Relaxed structures: I4/mmm In(110) on P42/n Zr3Si(100)

10 cells of In(110) on 2 of Zr3Si(100), with [2-2-1] along [001]; the film is strained by +4.6% and +3.5% in the plane and −6.1% along its normal. The learned potential PET-MAD placed the film on the substrate, for up to three pairs of terminations. DFT then relaxed up to 6 Å on each side of the interface, with the rest of the substrate held and the rest of the film rigid, and the same atoms of each slab alone.

The interface (In50Si24Zr72), relaxed in r2SCAN+rVV10:
146
Lattice="10.8646 0 0 0 11.0004 0 0 0 40.32" pbc="T T F"
Si 1.233 3.294 7.236
Si 6.665 3.294 7.236
Zr 4.049 3.95 7.234
Zr 9.482 3.95 7.234
Zr 2.447 9.944 7.873
Zr 7.879 9.944 7.873
Zr 5.357 0.92 8.061
Zr 10.79 0.92 8.061
Zr 1.502 5.831 8.296
Zr 6.934 5.831 8.296
Zr 5.301 8.582 8.702
Zr 10.733 8.582 8.702
Si 4.262 5.96 8.968
Si 9.694 5.96 8.968
Zr 2.705 1.964 9.137
Zr 8.137 1.964 9.137
Zr 0.068 3.52 9.89
Zr 5.5 3.52 9.89
Si 3.898 10.541 10.019
Si 9.331 10.541 10.019
Zr 2.705 7.916 10.227
Zr 8.138 7.916 10.227
Zr 1.224 10.705 10.724
Zr 6.656 10.705 10.724
Zr 2.87 4.618 11.035
Zr 8.302 4.618 11.035
Zr 0.166 6.68 11.288
Zr 5.598 6.68 11.288
Si 1.586 2.272 11.809
Si 7.018 2.272 11.809
Zr 4.24 1.518 11.956
Zr 9.672 1.518 11.956
Zr 4.226 9.481 12.561
Zr 9.658 9.481 12.561
Si 1.562 8.744 12.722
Si 6.995 8.744 12.722
Zr 0.181 4.31 13.162
Zr 5.613 4.31 13.162
Zr 2.897 6.405 13.447
Zr 8.329 6.405 13.447
Zr 1.207 0.303 13.777
Zr 6.639 0.303 13.777
Zr 2.768 3.122 14.231
Zr 8.2 3.122 14.231
Si 3.87 0.465 14.514
Si 9.302 0.465 14.514
Zr 0.052 7.474 14.636
Zr 5.484 7.474 14.636
Zr 2.664 9.027 15.38
Zr 8.097 9.027 15.38
Si 4.279 5.035 15.501
Si 9.711 5.035 15.501
Zr 5.38 2.378 15.784
Zr 10.813 2.378 15.784
Zr 1.509 5.197 16.238
Zr 6.942 5.197 16.238
Zr 5.252 10.095 16.568
Zr 10.684 10.095 16.568
Zr 2.535 1.19 16.853
Zr 7.968 1.19 16.853
Si 1.154 7.757 17.293
Si 6.586 7.757 17.293
Zr 3.923 7.02 17.454
Zr 9.355 7.02 17.454
Zr 3.923 3.978 18.07
Zr 9.366 3.997 18.069
Si 6.591 3.237 18.212
Si 1.167 3.256 18.223
Zr 2.534 9.82 18.706
Zr 7.971 9.843 18.668
Zr 5.264 0.891 18.937
Zr 10.731 0.914 18.925
Zr 1.499 5.821 19.313
Zr 6.936 5.794 19.311
Zr 10.836 8.641 19.739
Zr 5.382 8.623 19.752
Si 4.252 5.958 20.003
Si 9.71 5.973 20.042
Zr 8.111 2.012 20.148
Zr 2.655 1.956 20.154
Zr 5.443 3.449 20.836
Zr 0.02 3.483 20.859
Si 9.338 10.634 20.934
Si 3.87 10.586 21.006
Zr 8.213 7.937 21.188
Zr 2.794 7.889 21.358
Zr 6.67 10.704 21.734
Zr 1.152 10.643 21.849
Zr 2.804 4.596 21.977
Zr 8.222 4.671 22.071
Zr 5.678 6.721 22.147
Zr 0.179 6.802 22.286
Si 1.576 2.166 22.682
Si 6.99 2.224 22.67
Zr 4.233 1.4 23.143
Zr 9.58 1.567 23.056
In 9.431 9.546 23.428
In 4.61 9.327 23.46
In 5.472 4.272 23.724
In 0.067 4.228 23.765
In 7.954 6.982 24.131
In 3.196 6.502 24.16
In 1.449 8.852 24.222
In 7.065 0.355 24.751
In 1.162 0.645 25.006
In 2.894 3.383 24.994
In 8.202 3.921 25.27
In 10.437 6.494 25.572
In 6.456 8.759 26.11
In 9.505 1.439 26.242
In 5.55 2.506 26.201
In 3.79 10.761 26.164
In 5.322 5.996 26.398
In 9.692 9.133 26.55
In 2.368 7.687 26.777
In 0.949 4.189 26.858
In 5.408 1.011 28.69
In 2.148 2.111 28.69
In 9.754 3.211 28.69
In 6.494 4.311 28.69
In 3.235 5.412 28.69
In 10.84 6.512 28.69
In 7.581 7.612 28.69
In 4.321 8.712 28.69
In 1.062 9.812 28.69
In 8.667 10.912 28.69
In 10.841 1.006 30.881
In 7.582 2.106 30.881
In 4.322 3.206 30.881
In 1.063 4.306 30.881
In 8.668 5.406 30.881
In 5.409 6.506 30.881
In 2.15 7.606 30.881
In 9.755 8.706 30.881
In 6.495 9.806 30.881
In 3.236 10.906 30.881
In 5.409 1.01 33.074
In 2.15 2.11 33.074
In 9.755 3.21 33.074
In 6.496 4.31 33.074
In 3.236 5.41 33.074
In 10.841 6.51 33.074
In 7.582 7.61 33.074
In 4.323 8.71 33.074
In 1.063 9.81 33.074
In 8.668 10.91 33.074

The strained slab of I4/mmm In(110) alone (In50), relaxed in r2SCAN+rVV10:
50
Lattice="10.8646 0 0 0 11.0004 0 0 0 22.4" pbc="T T F"
In 5.221 0.884 6.663
In 10.455 3.65 6.666
In 6.276 4.901 6.654
In 3.163 5.686 6.706
In 0.003 6.73 6.703
In 4.282 8.814 6.738
In 0.862 9.798 6.731
In 8.531 10.627 6.685
In 2.501 2.51 6.785
In 7.606 7.71 6.825
In 7.749 2.4 8.205
In 10.741 1.153 8.837
In 3.081 0.036 8.961
In 4.618 3.328 9.025
In 8.776 5.442 8.968
In 2.168 7.769 9.024
In 5.43 6.72 9.1
In 9.764 8.778 9.138
In 6.443 10 9.086
In 1.263 4.452 9.186
In 8.757 0.015 11.238
In 5.498 1.115 11.238
In 2.239 2.215 11.238
In 9.844 3.315 11.238
In 6.584 4.415 11.238
In 3.325 5.515 11.238
In 0.066 6.615 11.238
In 7.671 7.715 11.238
In 4.411 8.815 11.238
In 1.152 9.915 11.238
In 3.326 0.009 13.429
In 0.067 1.109 13.429
In 7.672 2.209 13.429
In 4.413 3.31 13.429
In 1.153 4.41 13.429
In 8.758 5.51 13.429
In 5.499 6.61 13.429
In 2.24 7.71 13.429
In 9.845 8.81 13.429
In 6.585 9.91 13.429
In 8.759 0.013 15.621
In 5.499 1.113 15.621
In 2.24 2.214 15.621
In 9.845 3.314 15.621
In 6.586 4.414 15.621
In 3.326 5.514 15.621
In 0.067 6.614 15.621
In 7.672 7.714 15.621
In 4.413 8.814 15.621
In 1.153 9.914 15.621

The interface (In50Si24Zr72), relaxed in r2SCAN+rVV10:
146
Lattice="10.8646 0 0 0 11.0004 0 0 0 40.32" pbc="T T F"
Si 1.326 7.858 7.197
Si 6.758 7.858 7.197
Zr 3.991 7.125 7.3
Zr 9.423 7.125 7.3
Si 1.157 3.207 7.919
Si 6.589 3.207 7.919
Zr 3.989 3.974 7.851
Zr 9.421 3.974 7.851
Zr 2.566 9.917 8.477
Zr 7.999 9.917 8.477
Zr 5.33 0.922 8.782
Zr 10.762 0.922 8.782
Zr 1.454 5.742 8.874
Zr 6.886 5.742 8.874
Zr 5.347 8.62 9.475
Zr 10.779 8.62 9.475
Si 4.228 5.944 9.701
Si 9.66 5.944 9.701
Zr 2.677 1.995 9.831
Zr 8.11 1.995 9.831
Zr 0.023 3.492 10.581
Zr 5.456 3.492 10.581
Si 3.892 10.563 10.731
Si 9.324 10.563 10.731
Zr 2.73 7.892 10.944
Zr 8.162 7.892 10.944
Zr 1.228 10.703 11.426
Zr 6.66 10.703 11.426
Zr 2.864 4.603 11.767
Zr 8.296 4.603 11.767
Zr 0.147 6.674 12.064
Zr 5.579 6.674 12.064
Si 1.562 2.257 12.498
Si 6.995 2.257 12.498
Zr 4.226 1.52 12.66
Zr 9.658 1.52 12.66
Zr 4.226 9.481 13.266
Zr 9.658 9.481 13.266
Si 1.562 8.744 13.428
Si 6.995 8.744 13.428
Zr 0.181 4.31 13.868
Zr 5.613 4.31 13.868
Zr 2.897 6.405 14.153
Zr 8.329 6.405 14.153
Zr 1.207 0.303 14.483
Zr 6.639 0.303 14.483
Zr 2.768 3.122 14.936
Zr 8.2 3.122 14.936
Si 3.87 0.465 15.22
Si 9.302 0.465 15.22
Zr 0.052 7.474 15.341
Zr 5.484 7.474 15.341
Zr 2.664 9.027 16.085
Zr 8.097 9.027 16.085
Si 4.279 5.035 16.206
Si 9.711 5.035 16.206
Zr 5.38 2.378 16.49
Zr 10.813 2.378 16.49
Zr 1.509 5.197 16.943
Zr 6.942 5.197 16.943
Zr 5.252 10.095 17.273
Zr 10.684 10.095 17.273
Zr 2.535 1.19 17.558
Zr 7.968 1.19 17.558
Si 1.146 7.742 17.997
Si 6.578 7.729 17.978
Zr 3.919 6.999 18.157
Zr 9.348 7.002 18.18
Zr 3.929 4 18.791
Zr 9.375 3.98 18.808
Si 6.595 3.245 18.946
Si 1.183 3.268 18.942
Zr 7.914 9.793 19.324
Zr 2.485 9.815 19.365
Zr 5.298 0.899 19.586
Zr 10.755 0.909 19.627
Zr 6.933 5.763 20.032
Zr 1.528 5.863 20.065
Zr 5.4 8.587 20.387
Zr 10.828 8.644 20.429
Zr 2.712 1.96 20.832
Si 9.731 5.945 20.768
Si 4.255 5.971 20.763
Zr 8.051 1.968 20.869
Si 9.227 10.547 21.522
Si 3.884 10.569 21.546
Zr 5.393 3.443 21.636
Zr 0.157 3.523 21.593
Zr 8.196 7.9 21.906
Zr 2.917 8.031 22.134
Zr 6.548 10.558 22.398
Zr 1.154 10.739 22.37
Zr 8.256 4.529 22.722
Zr 2.708 5.061 22.914
Zr 5.784 6.496 22.922
Zr 0.195 6.877 23.001
In 9.75 1.563 23.444
In 2.097 2.272 23.801
In 6.867 2.015 23.932
In 9.507 9.505 24.037
In 4.095 0.21 24.173
In 4.981 4.083 24.64
In 10.774 4.354 24.551
In 8.411 6.642 24.773
In 6.302 8.851 24.831
In 1.669 9.111 24.873
In 3.905 7.09 25.097
In 0.189 0.45 26.099
In 8.577 3.26 26.13
In 1.545 6.127 26.094
In 7.831 0.065 26.161
In 5.081 2.049 26.727
In 1.927 3.114 26.68
In 6.256 5.807 26.707
In 10.189 7.967 26.697
In 3.938 9.832 26.868
In 6.137 0.017 28.779
In 2.878 1.117 28.779
In 10.483 2.217 28.779
In 7.224 3.317 28.779
In 3.964 4.417 28.779
In 0.705 5.517 28.779
In 8.31 6.617 28.779
In 5.051 7.718 28.779
In 1.791 8.818 28.779
In 9.397 9.918 28.779
In 0.706 0.012 30.971
In 8.311 1.112 30.971
In 5.052 2.212 30.971
In 1.792 3.312 30.971
In 9.398 4.412 30.971
In 6.138 5.512 30.971
In 2.879 6.612 30.971
In 10.484 7.712 30.971
In 7.225 8.812 30.971
In 3.965 9.912 30.971
In 6.139 0.016 33.163
In 2.879 1.116 33.163
In 10.484 2.216 33.163
In 7.225 3.316 33.163
In 3.966 4.416 33.163
In 0.706 5.516 33.163
In 8.311 6.616 33.163
In 5.052 7.716 33.163
In 1.793 8.816 33.163
In 9.398 9.916 33.163

The interface (In50Si24Zr72), relaxed in r2SCAN+rVV10:
146
Lattice="10.8646 0 0 0 11.0004 0 0 0 40.32" pbc="T T F"
Zr 2.4 10.097 7.306
Zr 7.832 10.097 7.306
Zr 5.394 0.808 7.535
Zr 10.826 0.808 7.535
Zr 1.536 5.706 7.884
Zr 6.968 5.706 7.884
Zr 5.366 8.562 8.183
Zr 10.798 8.562 8.183
Si 4.307 5.932 8.404
Si 9.739 5.932 8.404
Zr 2.662 2.015 8.55
Zr 8.095 2.015 8.55
Zr 0.022 3.537 9.284
Zr 5.454 3.537 9.284
Si 3.898 10.559 9.457
Si 9.33 10.559 9.457
Zr 2.721 7.914 9.618
Zr 8.153 7.914 9.618
Zr 1.23 10.694 10.182
Zr 6.663 10.694 10.182
Zr 2.831 4.629 10.515
Zr 8.263 4.629 10.515
Zr 0.221 6.679 10.737
Zr 5.654 6.679 10.737
Si 1.56 2.27 11.215
Si 6.993 2.27 11.215
Zr 4.223 1.529 11.365
Zr 9.655 1.529 11.365
Zr 4.215 9.472 12.002
Zr 9.647 9.472 12.002
Si 1.568 8.735 12.152
Si 7 8.735 12.152
Zr 0.181 4.31 12.592
Zr 5.613 4.31 12.592
Zr 2.897 6.405 12.877
Zr 8.329 6.405 12.877
Zr 1.207 0.303 13.207
Zr 6.639 0.303 13.207
Zr 2.768 3.122 13.661
Zr 8.2 3.122 13.661
Si 3.87 0.465 13.944
Si 9.302 0.465 13.944
Zr 0.052 7.474 14.066
Zr 5.484 7.474 14.066
Zr 2.664 9.027 14.809
Zr 8.097 9.027 14.809
Si 4.279 5.035 14.931
Si 9.711 5.035 14.931
Zr 5.38 2.378 15.214
Zr 10.813 2.378 15.214
Zr 1.509 5.197 15.668
Zr 6.942 5.197 15.668
Zr 5.252 10.095 15.998
Zr 10.684 10.095 15.998
Zr 2.535 1.19 16.283
Zr 7.968 1.19 16.283
Si 1.154 7.757 16.723
Si 6.586 7.757 16.723
Zr 3.923 7.02 16.884
Zr 9.355 7.02 16.884
Zr 3.923 3.98 17.491
Zr 9.355 3.98 17.491
Si 1.154 3.243 17.652
Si 6.586 3.243 17.652
Zr 2.543 9.823 18.134
Zr 7.962 9.821 18.122
Zr 5.242 0.901 18.386
Zr 10.672 0.896 18.364
Zr 1.507 5.812 18.725
Zr 6.939 5.811 18.723
Zr 5.377 8.635 19.171
Zr 10.803 8.632 19.159
Si 4.274 5.968 19.444
Si 9.707 5.957 19.446
Zr 2.669 1.979 19.565
Zr 8.101 1.976 19.561
Zr 0.007 3.491 20.267
Zr 5.437 3.498 20.272
Si 3.894 10.543 20.518
Si 9.313 10.547 20.48
Zr 2.816 7.907 20.709
Zr 8.242 7.897 20.69
Zr 1.2 10.693 21.133
Zr 6.638 10.691 21.181
Zr 2.807 4.572 21.4
Zr 8.236 4.566 21.41
Zr 5.627 6.743 21.701
Zr 0.202 6.755 21.694
Si 1.507 2.21 22.081
Si 6.94 2.217 22.076
Zr 4.146 1.53 22.439
Zr 9.559 1.51 22.428
Si 1.481 8.788 23.047
Si 6.921 8.783 23.038
Zr 9.613 9.514 23.083
In 0.04 4.257 23.238
Zr 4.19 9.539 23.188
In 5.471 4.26 23.262
In 3.015 6.598 23.504
In 8.491 6.629 23.497
In 1.196 0.306 24.059
In 6.801 0.317 24.136
In 8.356 3.427 24.518
In 2.731 3.518 24.508
In 0.279 7.076 25.011
In 5.465 7.258 24.961
In 3.906 0.745 25.469
In 9.342 0.761 25.644
In 9.01 8.812 26.039
In 5.843 2.885 26.077
In 7.521 5.72 26.204
In 2.546 8.783 26.199
In 0.164 4.311 26.397
In 3.415 5.498 26.646
In 5.764 9.722 26.606
In 1.279 1.11 26.852
In 6.763 1.056 28.642
In 10.022 2.156 28.642
In 2.417 3.256 28.642
In 5.676 4.356 28.642
In 8.936 5.456 28.642
In 1.33 6.556 28.642
In 4.59 7.656 28.642
In 7.849 8.756 28.642
In 0.244 9.856 28.642
In 3.503 10.956 28.642
In 1.332 1.061 30.834
In 4.591 2.161 30.834
In 7.85 3.261 30.834
In 0.245 4.361 30.834
In 3.504 5.461 30.834
In 6.764 6.561 30.834
In 10.023 7.661 30.834
In 2.418 8.761 30.834
In 5.677 9.861 30.834
In 8.937 10.961 30.834
In 6.764 1.057 33.026
In 10.023 2.157 33.026
In 2.418 3.257 33.026
In 5.678 4.357 33.026
In 8.937 5.457 33.026
In 1.332 6.557 33.026
In 4.591 7.657 33.026
In 7.85 8.757 33.026
In 0.245 9.857 33.026
In 3.505 10.957 33.026
